Relaxed surfaces of RaPd5 (P6/mmm)

Miller indices refer to the conventional cell with roughly a = 5.6 Å, c = 4.3 Å. A slab's termination, or an adsorbate's site, needn't be the most stable one. Unless it was free, the lattice is the bulk crystal's, which may come from another functional.

A (11-21) slab (50 Pd and 10 Ra atoms), relaxed in PBEsol:
60
Lattice="7.0219 0 0 -1.0087 14.0075 0 0 0 27.5667" pbc="T T F"
Pd -0.872 13.894 8.231
Ra 4.773 2.061 8.832
Ra 4.365 9.039 8.933
Pd 1.202 2.073 9.21
Pd 4.493 5.58 9.184
Pd 0.797 9.103 9.182
Pd 4.057 12.646 9.209
Pd -0.077 4.496 9.293
Pd 1.998 6.713 9.27
Pd -0.515 11.499 9.253
Pd 1.543 13.734 9.276
Pd 2.393 4.268 10.278
Pd 1.948 11.296 10.267
Pd 2.743 1.848 11.384
Pd 4.846 4.125 11.374
Pd 2.236 8.867 11.388
Pd 4.376 11.147 11.392
Pd 0.258 3.029 11.506
Pd 3.495 6.511 11.478
Ra -0.034 6.563 11.5
Pd -0.222 10.047 11.469
Pd 3.014 13.523 11.498
Ra -0.521 13.553 11.559
Pd 5.108 1.778 12.627
Pd 4.614 8.778 12.593
Pd 2.92 0.545 13.792
Pd 0.515 1.735 13.809
Ra 2.677 4.043 13.783
Pd 6.188 4.043 13.783
Pd 4.838 6.352 13.758
Pd 2.434 7.542 13.775
Pd 0.022 8.72 13.757
Ra 2.173 11.047 13.783
Pd 5.683 11.047 13.783
Pd 4.323 13.375 13.81
Pd 0.246 6.309 14.94
Pd -0.269 13.316 14.973
Ra 4.866 8.541 16.008
Ra 5.388 1.524 16.067
Pd 1.859 1.576 16.089
Pd 5.096 5.058 16.061
Pd 1.331 8.571 16.068
Pd 4.567 12.048 16.098
Pd 0.508 3.962 16.193
Pd 2.61 6.238 16.182
Pd -0.031 10.947 16.175
Pd 2.109 13.227 16.179
Pd 2.961 3.819 17.288
Pd 2.397 10.798 17.3
Pd 3.355 1.374 18.297
Pd 5.431 3.59 18.274
Pd 2.802 8.361 18.29
Pd 4.86 10.595 18.314
Pd 0.861 2.507 18.383
Pd 4.152 6.014 18.357
Pd 0.288 9.448 18.358
Pd 3.549 12.991 18.384
Ra -0.02 13.055 18.634
Ra 0.581 6.026 18.735
Pd 5.217 8.2 19.335

A (10-11) slab (50 Pd and 10 Ra atoms), relaxed in PBEsol with the first 32 atoms held:
60
Lattice="7.0219 0 0 2.6769 10.1569 0 0 0 31.9822" pbc="T T F"
Pd 0.504 0.216 12.243
Pd 5.354 5.294 12.243
Pd 1.843 2.29 13.314
Ra 5.354 2.29 13.314
Pd 7.778 4.83 13.314
Ra 3.181 7.369 13.314
Pd 6.692 7.369 13.314
Pd 5.606 9.908 13.314
Pd 3.181 4.365 14.385
Pd 8.031 9.443 14.385
Pd 0.757 0.324 14.92
Pd 5.606 5.402 14.92
Pd 3.181 1.361 15.456
Pd 8.031 6.439 15.456
Pd 5.606 0.896 16.526
Ra 1.009 3.435 16.526
Pd 4.52 3.435 16.526
Pd 3.433 5.975 16.526
Pd 2.347 8.514 16.526
Ra 5.858 8.514 16.526
Pd 1.009 0.432 17.597
Pd 5.858 5.51 17.597
Pd 3.433 1.469 18.133
Pd 8.283 6.547 18.133
Pd 5.858 2.506 18.668
Pd 3.686 7.584 18.668
Pd 1.261 2.041 19.739
Ra 3.686 4.581 19.739
Pd 7.197 4.581 19.739
Pd 6.11 7.12 19.739
Pd 5.024 9.659 19.739
Ra 8.535 9.659 19.739
Pd 2.495 7.091 8.228
Pd 7.123 3.048 8.611
Pd 4.967 8.132 8.595
Pd 2.473 4.26 9.15
Pd 7.487 9 9.124
Ra 2.667 1.137 9.714
Ra 7.275 6.11 9.949
Pd 6.094 1.096 10.109
Pd 4.989 3.612 10.137
Pd 3.946 6.205 10.21
Pd 2.892 8.773 10.181
Pd 7.526 3.136 11.179
Pd 5.351 8.36 11.17
Pd 2.896 4.232 11.75
Pd 7.761 9.333 11.739
Pd 3.647 1.572 20.818
Pd 8.458 6.621 20.879
Pd 3.931 7.691 21.242
Pd 6.153 2.63 21.362
Pd 1.615 3.708 21.818
Pd 6.349 8.68 21.978
Pd 5.071 0.641 22.822
Pd 4.01 3.227 22.86
Pd 2.982 5.744 22.882
Pd 8.862 8.328 22.872
Ra 1.412 0.755 23.049
Ra 6.395 5.576 23.116
Pd 4.354 7.885 23.767

A (10-10) slab (15 Pd and 3 Ra atoms), relaxed in PBEsol with the first 6 atoms held:
18
Lattice="4.3355 0 0 0 5.5236 0 0 0 28.6763" pbc="T T F"
Pd 0 0 12.744
Pd 2.168 1.381 13.541
Pd 2.168 4.143 13.541
Pd 0 2.762 14.338
Ra 0 0 15.933
Pd 2.168 2.762 15.933
Pd 0 2.762 8.215
Pd 2.168 1.398 8.824
Pd 2.168 4.126 8.824
Pd 0 0 9.347
Pd 2.168 0 11.143
Ra 0 2.762 11.186
Pd 0 2.762 17.51
Pd 2.168 1.393 18.332
Pd 2.168 4.13 18.332
Pd 0 0 19.099
Pd 2.168 0 20.649
Ra 0 2.762 20.689

A (20-21) slab (50 Pd and 10 Ra atoms), relaxed in PBEsol:
60
Lattice="10.2809 0 0 -2.9677 10.6412 0 0 0 26.3912" pbc="T T F"
Ra 7.118 10.591 8.041
Pd 3.521 3.845 8.931
Pd 2.069 9.194 8.893
Pd 6.883 0.5 9.133
Pd 0.972 3.045 9.059
Pd 6.084 3.099 9.096
Pd 5.308 5.825 9.111
Pd 4.646 8.44 9.145
Pd -0.546 8.546 9.06
Pd 8.631 2.489 9.465
Pd 7.183 7.666 9.47
Ra 1.959 6.294 9.693
Ra 3.665 1.019 9.985
Pd 7.448 4.945 10.364
Pd 5.8 10.218 10.785
Pd 0.293 1.522 11.12
Pd -0.421 4.182 11.107
Pd -1.171 6.845 11.103
Pd -1.937 9.491 11.115
Pd 4.825 4.225 11.227
Pd 3.266 9.498 11.215
Pd 2.183 3.51 11.4
Pd 0.689 8.772 11.423
Ra 7.301 2.109 12.191
Ra 5.813 7.286 12.186
Pd 0.747 5.951 12.674
Pd 2.17 0.593 12.791
Pd 3.991 2.554 13.183
Pd 3.259 5.21 13.196
Pd 8.4 5.21 13.196
Pd 2.527 7.866 13.208
Pd 1.775 10.53 13.196
Pd 6.916 10.53 13.196
Pd 4.349 9.827 13.6
Pd 5.771 4.468 13.717
Ra 0.706 3.133 14.205
Ra -0.783 8.31 14.201
Pd 5.83 1.648 14.969
Pd 4.335 6.909 14.991
Pd 3.252 0.921 15.176
Pd 1.694 6.195 15.165
Pd 8.455 0.928 15.276
Pd 7.69 3.575 15.288
Pd 6.94 6.238 15.284
Pd 6.225 8.898 15.271
Pd 0.718 0.202 15.606
Pd -0.93 5.475 16.027
Ra 2.853 9.4 16.406
Ra 4.559 4.126 16.698
Pd -0.665 2.754 16.921
Pd -2.113 7.931 16.926
Pd 1.873 1.979 17.246
Pd 7.064 1.874 17.331
Pd 1.211 4.595 17.28
Pd 0.434 7.321 17.295
Pd 5.546 7.375 17.332
Pd -0.364 9.92 17.258
Pd 4.449 1.226 17.498
Pd 2.998 6.575 17.461
Ra 6.714 10.47 18.35

A (10-11) slab (50 Pd and 10 Ra atoms), relaxed in PBEsol:
60
Lattice="7.0219 0 0 2.6769 10.1569 0 0 0 31.9822" pbc="T T F"
Pd 4.951 8.151 8.074
Pd 2.612 4.096 8.738
Pd 7.347 9.178 8.718
Ra 7.496 6.183 9.25
Ra 2.57 1.138 9.261
Pd 3.96 6.224 9.608
Pd 2.841 8.734 9.595
Pd 6.079 1.135 9.656
Pd 5.069 3.617 9.652
Pd 7.56 3.229 10.553
Pd 5.368 8.308 10.647
Pd 2.973 4.283 11.287
Pd 7.795 9.337 11.279
Pd 0.586 0.252 11.644
Pd 5.465 5.337 11.624
Pd 1.857 2.295 12.759
Ra 5.366 2.299 12.77
Pd 7.796 4.837 12.758
Ra 3.178 7.364 12.756
Pd 6.708 7.371 12.787
Pd 5.616 9.918 12.788
Pd 3.153 4.35 13.908
Pd 8.02 9.439 13.892
Pd 5.591 5.392 14.343
Pd 0.742 0.322 14.353
Pd 3.152 1.372 14.943
Pd 8.023 6.412 14.939
Pd 5.596 0.893 15.988
Ra 1.009 3.435 15.991
Pd 4.52 3.435 15.991
Pd 3.443 5.978 15.994
Pd 2.347 8.514 15.991
Ra 5.858 8.514 15.991
Pd 1.016 0.459 17.043
Pd 5.887 5.499 17.04
Pd 3.448 1.479 17.639
Pd 8.297 6.549 17.629
Pd 5.886 2.521 18.074
Pd 3.696 7.588 18.09
Pd 1.244 2.034 19.224
Ra 3.674 4.572 19.213
Pd 7.182 4.576 19.223
Pd 6.1 7.11 19.194
Pd 5.008 9.657 19.195
Ra 8.538 9.664 19.226
Pd 8.453 6.619 20.338
Pd 3.575 1.534 20.359
Pd 6.066 2.588 20.695
Pd 3.921 7.691 20.703
Pd 6.348 8.72 21.335
Pd 1.48 3.642 21.429
Pd 3.97 3.254 22.33
Pd 2.961 5.736 22.326
Pd 5.08 0.647 22.374
Pd 8.875 8.294 22.388
Ra 1.543 0.688 22.732
Ra 6.469 5.733 22.721
Pd 6.427 2.775 23.244
Pd 4.369 7.849 23.265
Pd 6.765 8.876 23.909

A (11-20) slab (25 Pd and 5 Ra atoms), relaxed in PBEsol:
30
Lattice="4.3355 0 0 0 9.5672 0 0 0 29.7291" pbc="T T F"
Pd 2.168 7.052 8.143
Ra 0 9.495 9.197
Pd 0 6.226 9.389
Pd 2.168 4.744 9.539
Pd 0 3.263 9.563
Pd 2.168 2.358 10.689
Pd 2.168 7.2 10.768
Pd 2.168 0.028 12.018
Pd 0 1.587 12
Pd 0 8.062 12.108
Ra 0 4.834 12.193
Pd 2.168 2.39 13.463
Pd 2.168 7.242 13.486
Ra 0 0.068 14.865
Pd 0 3.196 14.865
Pd 2.168 4.813 14.865
Pd 0 6.473 14.865
Pd 2.168 7.242 16.243
Pd 2.168 2.39 16.266
Ra 0 4.834 17.536
Pd 0 8.062 17.621
Pd 2.168 0.028 17.711
Pd 0 1.587 17.729
Pd 2.168 2.358 19.04
Pd 2.168 7.2 18.961
Pd 0 3.263 20.166
Pd 2.168 4.744 20.19
Pd 0 6.226 20.34
Ra 0 9.495 20.532
Pd 2.168 7.052 21.586

A (21-31) slab (70 Pd and 14 Ra atoms), relaxed in PBEsol:
84
Lattice="10.2809 0 0 -4.3456 13.3546 0 0 0 27.6012" pbc="T T F"
Pd 6.235 11.138 8.113
Pd 6.46 6.151 8.503
Pd 4.26 12.805 8.503
Ra 4.894 3.402 8.626
Ra 2.821 10.032 8.643
Pd 6.099 0.126 8.867
Pd 3.917 6.773 8.87
Pd 0.94 0.222 8.979
Pd -1.246 6.839 8.987
Pd 3.511 0.632 9.51
Pd 1.329 7.271 9.489
Pd 1.739 2.645 9.71
Pd -0.428 9.293 9.712
Pd -2.082 11.413 9.855
Pd 0.028 4.752 10.006
Ra 8.793 1.945 10.254
Ra 6.624 8.613 10.31
Pd 2.582 5.124 10.504
Pd 7.715 5.131 10.523
Pd 0.426 11.803 10.477
Pd 5.565 11.831 10.575
Pd 5.152 5.726 10.996
Pd 2.987 12.425 10.999
Pd 5.474 0.991 11.301
Pd 3.293 7.668 11.302
Pd 3.678 2.92 11.526
Pd 1.494 9.605 11.534
Pd 6.224 3.506 12.082
Pd 4.043 10.187 12.1
Ra 2.157 0.183 12.213
Pd 1.11 3.516 12.174
Ra -0.011 6.898 12.22
Pd -1.087 10.231 12.152
Pd 8.821 4.054 12.645
Pd 6.625 10.73 12.705
Pd 6.965 6.022 12.967
Pd 4.798 12.711 12.977
Pd 7.35 1.327 13.148
Pd 5.168 7.988 13.169
Pd -0.397 1.89 13.801
Pd 4.743 1.89 13.801
Ra 3.657 5.225 13.809
Pd -2.57 8.567 13.801
Pd 2.57 8.567 13.801
Ra 1.483 11.91 13.792
Pd -0.028 9.147 14.432
Pd 2.136 2.453 14.453
Pd 0.342 4.423 14.625
Pd -1.825 11.113 14.634
Pd -1.485 6.405 14.896
Pd -3.68 13.081 14.957
Pd 8.376 0.264 15.427
Ra 7.33 3.598 15.388
Pd 6.227 6.904 15.449
Ra 5.152 10.236 15.381
Pd 3.262 0.274 15.52
Pd 1.098 6.948 15.501
Pd 5.808 0.86 16.075
Pd 3.646 7.53 16.067
Pd 4.012 2.789 16.3
Pd 1.847 9.467 16.3
Pd 2.153 4.71 16.602
Pd -0.012 11.409 16.605
Pd -0.425 5.304 17.026
Pd 4.714 5.332 17.124
Pd -2.575 12.004 17.078
Pd 2.558 12.01 17.097
Ra 0.693 1.835 17.347
Ra -1.484 8.522 17.291
Pd 5.112 12.382 17.595
Pd 7.222 5.722 17.746
Pd 7.747 1.135 17.891
Pd 5.569 7.841 17.89
Pd 5.975 3.148 18.091
Pd 3.811 9.864 18.112
Pd 8.546 3.558 18.622
Pd 6.386 10.296 18.614
Pd 3.387 3.654 18.734
Pd 1.223 10.362 18.732
Ra 4.592 0.378 18.975
Ra 2.32 7.102 18.958
Pd 0.881 4.33 19.098
Pd -1.32 10.984 19.098
Pd -1.095 5.997 19.488

A (11-21) slab (25 Pd and 5 Ra atoms), relaxed in PBEsol with the first 12 atoms held:
30
Lattice="7.0219 0 0 0.5043 7.0038 0 0 0 26.402" pbc="T T F"
Ra 0.504 0.469 11.454
Pd 4.015 0.469 11.454
Pd 5.354 2.804 11.454
Pd 0.757 3.971 11.454
Pd 3.181 5.139 11.454
Pd 5.606 5.217 12.619
Pd 5.354 0.626 13.783
Ra 3.181 2.96 13.783
Pd 6.692 2.96 13.783
Pd 1.009 5.295 13.783
Pd 3.433 6.462 13.783
Pd 0.757 0.704 14.948
Pd 0.142 0.132 8.199
Ra 5.282 4.915 8.856
Pd 2.577 0.33 9.197
Pd 5.08 1.398 9.193
Pd 0.514 2.546 9.197
Pd 1.76 4.966 9.193
Pd 2.954 2.749 10.249
Ra 5.887 5.479 16.048
Pd 5.591 1.956 16.071
Pd 2.352 5.436 16.071
Pd 3.129 0.773 16.169
Pd 0.996 3.066 16.169
Pd 3.441 3.202 17.269
Pd 5.906 3.44 18.278
Pd 3.855 5.644 18.278
Pd 4.594 1.018 18.368
Pd 1.345 4.509 18.368
Ra 0.975 0.907 18.59

A (31-40) slab (80 Pd and 16 Ra atoms), relaxed in PBEsol:
96
Lattice="8.671 0 0 0 19.9157 0 0 0 26.5339" pbc="T T F"
Pd 2.168 18.296 8.117
Pd 2.168 8.089 8.232
Pd 4.345 2.37 8.53
Pd 8.661 2.37 8.53
Ra 0.051 10.59 8.67
Ra 4.285 10.59 8.67
Pd 6.503 0.936 8.906
Pd 2.168 0.954 8.857
Pd 2.168 13.261 9.223
Pd 6.503 13.266 9.219
Pd 4.346 19.422 9.156
Pd 8.66 19.422 9.156
Pd 2.168 3.486 9.485
Pd 6.503 3.499 9.494
Pd 4.344 7.526 9.707
Pd 8.663 7.526 9.707
Ra 0.042 16.126 9.693
Ra 4.294 16.126 9.693
Pd 2.168 6.094 10.066
Pd 6.503 6.119 10.08
Pd 4.337 4.648 10.373
Pd 8.669 4.648 10.373
Pd 6.503 8.763 10.586
Pd 6.503 18.806 10.56
Pd 0 13.008 10.721
Pd 4.336 13.008 10.721
Pd 2.168 18.873 10.667
Pd 2.168 8.755 10.751
Pd 2.168 11.446 11.23
Pd 6.503 11.431 11.191
Ra 0.009 1.612 11.482
Ra 4.327 1.612 11.482
Pd 4.346 9.884 11.731
Pd 8.66 9.884 11.731
Pd 2.168 14.167 11.771
Pd 6.503 14.157 11.77
Pd 2.168 4.234 12.11
Pd 6.503 4.244 12.112
Pd 4.347 18.378 12.052
Pd 8.659 18.378 12.052
Pd 2.168 16.843 12.435
Pd 6.503 16.831 12.395
Ra 0.01 6.838 12.728
Ra 4.325 6.838 12.728
Pd 0 15.34 12.821
Pd 4.335 15.34 12.821
Pd 6.503 9.552 13.237
Pd 6.503 19.53 13.243
Pd 2.168 9.598 13.297
Pd 2.168 19.536 13.291
Pd 0 3.81 13.713
Pd 4.336 3.81 13.713
Ra 4.346 12.311 13.806
Ra 8.661 12.311 13.806
Pd 2.168 2.319 14.139
Pd 6.503 2.307 14.099
Pd 2.168 14.906 14.422
Pd 6.503 14.916 14.424
Pd 0.012 0.772 14.482
Pd 4.324 0.772 14.482
Pd 2.168 4.992 14.763
Pd 6.503 4.983 14.763
Pd 0.011 9.266 14.802
Pd 4.325 9.266 14.802
Ra 4.344 17.538 15.052
Ra 8.662 17.538 15.052
Pd 2.168 7.718 15.343
Pd 6.503 7.704 15.304
Pd 0 6.142 15.813
Pd 4.335 6.142 15.813
Pd 6.503 10.395 15.783
Pd 6.503 0.276 15.867
Pd 2.168 10.387 15.948
Pd 2.168 0.344 15.974
Pd 0.002 14.502 16.161
Pd 4.334 14.502 16.161
Pd 2.168 13.031 16.454
Pd 6.503 13.056 16.468
Ra 4.377 3.023 16.841
Ra 8.629 3.023 16.841
Pd 0.008 11.623 16.827
Pd 4.328 11.623 16.827
Pd 2.168 15.651 17.04
Pd 6.503 15.664 17.049
Pd 2.168 5.883 17.315
Pd 6.503 5.889 17.311
Pd 0.011 19.643 17.377
Pd 4.325 19.643 17.377
Pd 2.168 18.214 17.628
Pd 6.503 18.196 17.677
Ra 4.386 8.559 17.864
Ra 8.62 8.559 17.864
Pd 0.01 16.78 18.004
Pd 4.326 16.78 18.004
Pd 6.503 11.061 18.302
Pd 6.503 0.853 18.417

A (10-12) slab (60 Pd and 12 Ra atoms), relaxed in PBEsol:
72
Lattice="10.5037 0 0 0 11.0472 0 0 0 27.7669" pbc="T T F"
Pd 0.741 8.285 7.997
Ra 6.366 8.285 8.147
Pd 4.596 0.102 8.784
Pd 4.596 5.422 8.784
Pd 8.994 1.411 9.017
Pd 8.994 4.113 9.017
Pd 3.965 2.762 9.117
Pd 9.193 6.911 9.071
Pd 9.193 9.66 9.071
Pd 3.126 8.285 9.275
Ra 1.705 0.194 9.644
Ra 1.705 5.329 9.644
Pd 7.01 5.578 9.961
Pd 7.01 10.993 9.961
Pd 0.489 8.285 10.557
Pd 0.027 2.762 10.717
Pd 4.855 6.945 10.913
Pd 4.855 9.626 10.913
Pd 4.901 1.343 11.093
Pd 4.901 4.18 11.093
Pd 9.401 0.117 11.281
Pd 9.401 5.407 11.281
Pd 2.639 2.762 11.697
Ra 7.748 2.762 11.946
Pd 2.723 8.285 11.936
Ra 8.058 8.285 11.943
Pd 6.502 5.65 12.612
Pd 6.502 10.921 12.612
Pd 0.518 6.894 12.814
Pd 0.518 9.677 12.814
Pd 0.578 1.374 12.913
Pd 0.578 4.15 12.913
Pd 5.101 8.285 13.231
Pd 4.858 2.762 13.347
Pd 8.831 0.02 13.883
Pd 8.831 5.503 13.883
Ra 3.579 5.575 13.883
Ra 3.579 10.996 13.883
Pd 2.301 2.762 14.42
Pd 2.057 8.285 14.536
Pd 6.58 1.374 14.854
Pd 6.58 4.15 14.854
Pd 6.64 6.894 14.952
Pd 6.64 9.677 14.952
Pd 0.656 5.65 15.155
Pd 0.656 10.921 15.155
Ra 9.914 2.762 15.821
Pd 4.435 8.285 15.831
Ra 9.604 8.285 15.824
Pd 4.519 2.762 16.07
Pd 8.261 0.117 16.485
Pd 8.261 5.407 16.485
Pd 2.257 1.343 16.674
Pd 2.257 4.18 16.674
Pd 2.303 6.945 16.854
Pd 2.303 9.626 16.854
Pd 7.131 2.762 17.05
Pd 6.669 8.285 17.21
Pd 0.148 5.578 17.806
Pd 0.148 10.993 17.806
Ra 5.453 0.194 18.123
Ra 5.453 5.329 18.123
Pd 4.032 8.285 18.492
Pd 3.193 2.762 18.65
Pd 8.468 6.911 18.696
Pd 8.468 9.66 18.696
Pd 8.668 1.411 18.75
Pd 8.668 4.113 18.75
Pd 2.563 0.102 18.983
Pd 2.563 5.422 18.983
Ra 0.792 8.285 19.62
Pd 6.417 8.285 19.769

A (11-22) slab (30 Pd and 6 Ra atoms), relaxed in PBEsol:
36
Lattice="7.0219 0 0 0 9.5672 0 0 0 26.1513" pbc="T T F"
Pd 0.158 7.356 8.046
Ra 2.792 9.529 8.706
Pd 2.575 3.16 9.02
Pd 2.491 6.39 8.987
Pd 6.109 9.555 9.041
Pd 5.033 2.291 9.744
Pd 5.01 7.2 9.653
Ra 0.272 4.723 10.136
Pd 0.578 1.639 10.434
Pd 3.978 4.793 10.519
Pd 0.52 7.899 10.571
Pd 2.961 2.356 11.48
Pd 2.96 7.203 11.452
Pd 5.447 6.333 12.146
Pd 1.828 0.002 12.212
Pd 5.394 3.255 12.187
Ra 5.41 0.011 12.308
Pd 0.743 2.4 13.033
Pd 0.77 7.183 13.118
Ra 3.125 4.795 13.843
Pd 6.707 4.786 13.939
Pd 3.088 1.549 14.005
Pd 3.14 8.039 13.964
Pd 5.575 2.419 14.699
Pd 5.574 7.14 14.672
Pd 4.557 0.01 15.632
Pd 0.993 3.115 15.58
Pd 0.935 6.422 15.717
Ra 1.241 9.507 16.016
Pd 3.502 7.074 16.407
Pd 3.524 2.416 16.499
Pd 2.425 4.771 17.11
Pd 5.96 7.943 17.131
Pd 6.044 1.606 17.165
Ra 5.743 4.745 17.445
Pd 1.355 2.573 18.105

A (20-21) slab (25 Pd and 5 Ra atoms), relaxed in PBEsol with the first 11 atoms held:
30
Lattice="5.5236 0 0 2.7618 9.903 0 0 0 25.6932" pbc="T T F"
Pd 1.381 0.743 11.101
Pd 4.143 0.743 11.101
Pd 2.762 5.694 11.101
Pd 2.762 3.026 11.45
Ra 5.524 7.592 12.148
Pd 5.524 2.256 12.847
Pd 1.381 4.539 13.196
Pd 4.143 4.539 13.196
Pd 2.762 9.49 13.196
Pd 2.762 6.822 13.545
Ra 2.762 1.485 14.243
Ra 2.761 9.783 8.011
Pd 2.761 4.477 8.794
Pd 2.762 1.822 9.035
Pd 4.159 6.79 9.035
Pd 6.889 6.791 9.035
Pd 5.523 9.04 9.43
Ra 5.523 3.841 9.987
Pd 2.762 8.367 10.723
Pd 5.524 6.04 14.947
Pd 5.524 3.353 15.199
Pd 4.146 8.353 15.226
Pd 6.902 8.353 15.226
Pd 5.523 0.566 15.959
Ra 2.762 5.475 16.592
Pd 2.762 0.09 16.873
Pd 1.41 2.371 17.254
Pd 4.114 2.372 17.254
Pd 5.524 7.316 17.262
Pd 5.524 4.644 17.488

A (21-31) slab (35 Pd and 7 Ra atoms), relaxed in PBEsol with the first 16 atoms held:
42
Lattice="7.0219 0 0 3.1812 9.7763 0 0 0 27.323" pbc="T T F"
Pd 5.354 4.388 11.576
Pd 4.015 2.121 12.132
Ra 7.526 2.121 12.132
Pd 5.606 7.009 12.132
Pd 5.858 9.63 12.688
Pd 3.433 8.496 12.966
Pd 8.031 7.362 13.244
Pd 5.102 0.207 13.801
Ra 3.181 5.095 13.801
Pd 6.692 5.095 13.801
Pd 5.354 2.828 14.357
Pd 2.929 1.694 14.635
Pd 0.504 0.56 14.913
Pd 7.778 3.181 15.469
Ra 5.858 8.069 15.469
Pd 9.369 8.069 15.469
Pd 5.379 9.375 8.098
Pd 3.161 8.046 8.495
Ra 5.359 5.817 8.645
Pd 8.799 5.861 8.878
Pd 7.107 0.983 8.957
Pd 7.517 3.564 9.47
Pd 5.061 2.51 9.689
Pd 2.56 1.561 9.816
Ra 7.909 8.975 10.328
Pd 2.945 4.059 10.483
Pd 4.514 8.946 10.558
Pd 3.168 6.671 11.008
Pd 7.76 5.526 11.309
Pd 8.007 5.789 16.065
Pd 5.607 4.666 16.301
Pd 3.166 3.524 16.613
Pd 1.813 1.257 17.069
Pd 3.398 6.149 17.132
Ra 5.471 1.239 17.285
Pd 3.811 8.692 17.675
Pd 8.287 7.73 17.903
Pd 5.829 6.654 18.156
Pd 6.206 9.259 18.64
Pd 4.569 4.342 18.733
Ra 8.069 4.498 18.972
Pd 3.166 2.136 19.091

A (0001) slab (20 Pd and 4 Ra atoms), relaxed in PBEsol with the first 12 atoms held:
24
Lattice="5.5236 0 0 -2.7618 4.7836 0 0 0 31.0943" pbc="T T F"
Ra 0 0 12.296
Pd 2.762 1.595 12.296
Pd 0 3.189 12.296
Pd 2.762 0 14.463
Pd -1.381 2.392 14.463
Pd 1.381 2.392 14.463
Ra 0 0 16.631
Pd 2.762 1.595 16.631
Pd 0 3.189 16.631
Pd 2.762 0 18.799
Pd -1.381 2.392 18.799
Pd 1.381 2.392 18.799
Ra 0 0 7.825
Pd 2.762 1.595 7.981
Pd 0 3.189 7.981
Pd 2.762 0 10.139
Pd -1.381 2.392 10.139
Pd 1.381 2.392 10.139
Pd 2.762 1.595 20.931
Pd 0 3.189 20.931
Ra 0 0 21.109
Pd 2.762 0 23.079
Pd -1.381 2.392 23.079
Pd 1.381 2.392 23.079
